Relaxed surfaces of Zr2TiN3 (Immm)

Miller indices refer to the conventional cell with roughly a = 3.2 Å, b = 4.5 Å, c = 9.6 Å. A slab's termination, or an adsorbate's site, needn't be the most stable one. Unless it was free, the lattice is the bulk crystal's, which may come from another functional.

A (010) slab (12 N, 4 Ti and 8 Zr atoms), relaxed in RPBE:
24
Lattice="3.1956 0 0 0 9.5791 0 0 0 21.793" pbc="T T F"
N 1.598 4.79 7.432
N 1.598 1.526 7.487
N 1.598 8.053 7.487
Zr 0 3.163 7.579
Zr 0 6.416 7.579
Ti 0 0 7.743
N 0 3.263 9.688
N 0 6.316 9.688
N 0 0 9.805
Zr 1.598 1.583 9.817
Ti 1.598 4.79 9.811
Zr 1.598 7.996 9.817
Ti 0 0 11.982
Zr 0 3.207 11.976
N 1.598 4.79 11.988
Zr 0 6.372 11.976
N 1.598 1.527 12.105
N 1.598 8.052 12.105
Ti 1.598 4.79 14.05
Zr 1.598 1.627 14.214
Zr 1.598 7.952 14.214
N 0 3.264 14.306
N 0 6.315 14.306
N 0 0 14.361

A (010) slab with CO added as an adsorbate (1 C, 24 N, 1 O, 8 Ti and 16 Zr atoms), relaxed in RPBE with the first 24 atoms held:
50
Lattice="6.3912 0 0 0 9.5791 0 0 0 21.793" pbc="T T F"
N 1.598 1.526 6.237
N 4.793 1.526 6.237
N 1.598 4.79 6.182
N 4.793 4.79 6.182
N 1.598 8.053 6.237
N 4.793 8.053 6.237
Zr 0 3.163 6.329
Zr 3.196 3.163 6.329
Zr 0 6.416 6.329
Zr 3.196 6.416 6.329
Ti 0 0 6.493
Ti 3.196 0 6.493
N 0 3.263 8.438
N 3.196 3.263 8.438
N 0 6.316 8.438
N 3.196 6.316 8.438
N 0 0 8.555
N 3.196 0 8.555
Zr 1.598 1.583 8.567
Zr 4.793 1.583 8.567
Ti 1.598 4.79 8.561
Ti 4.793 4.79 8.561
Zr 1.598 7.996 8.567
Zr 4.793 7.996 8.567
Ti 0.006 0 10.72
Ti 3.19 0 10.72
Zr 0.014 3.225 10.741
Zr 3.182 3.225 10.74
N 1.598 4.79 10.715
Zr 0.014 6.354 10.741
Zr 3.182 6.354 10.74
N 4.793 1.53 10.846
N 4.794 4.79 10.751
N 4.793 8.049 10.846
N 1.598 1.531 10.857
N 1.598 8.048 10.857
Ti 4.793 4.79 12.82
Zr 1.598 1.623 12.969
Zr 4.793 1.629 12.956
N 3.23 3.233 13.036
N 6.356 3.233 13.037
Ti 1.597 4.79 12.965
N 3.23 6.346 13.036
N 6.356 6.347 13.037
Zr 1.598 7.956 12.969
Zr 4.793 7.95 12.956
N 0.005 0 13.099
N 3.189 0 13.097
C 1.601 4.79 15.086
O 1.605 4.79 16.25

A (010) slab with CO added as an adsorbate (1 C, 24 N, 1 O, 8 Ti and 16 Zr atoms), relaxed in RPBE with the first 24 atoms held:
50
Lattice="6.3912 0 0 0 9.5791 0 0 0 21.793" pbc="T T F"
N 1.598 1.526 6.237
N 4.793 1.526 6.237
N 1.598 4.79 6.182
N 4.793 4.79 6.182
N 1.598 8.053 6.237
N 4.793 8.053 6.237
Zr 0 3.163 6.329
Zr 3.196 3.163 6.329
Zr 0 6.416 6.329
Zr 3.196 6.416 6.329
Ti 0 0 6.493
Ti 3.196 0 6.493
N 0 3.263 8.438
N 3.196 3.263 8.438
N 0 6.316 8.438
N 3.196 6.316 8.438
N 0 0 8.555
N 3.196 0 8.555
Zr 1.598 1.583 8.567
Zr 4.793 1.583 8.567
Ti 1.598 4.79 8.561
Ti 4.793 4.79 8.561
Zr 1.598 7.996 8.567
Zr 4.793 7.996 8.567
Zr 6.384 3.172 10.749
N 1.594 4.777 10.739
N 4.796 4.777 10.745
Zr 3.198 6.362 10.704
Zr 6.391 6.367 10.71
Ti 3.197 0.044 10.764
Ti 6.381 0.039 10.778
Zr 3.196 3.172 10.763
N 1.601 8.047 10.841
N 4.79 8.049 10.849
N 1.607 1.527 10.873
N 4.78 1.527 10.854
Ti 1.595 4.772 12.798
Ti 4.797 4.792 12.801
Zr 1.601 7.958 12.942
N 0.012 3.388 12.981
N 3.198 6.329 13.03
N 6.387 6.337 13.033
Zr 4.79 7.964 12.95
N 0.008 9.496 12.974
Zr 1.538 1.641 13.101
Zr 4.845 1.648 13.124
N 3.18 3.302 13.053
N 3.187 9.565 13.072
C 6.184 1.636 14.977
O 0.862 1.604 15.534
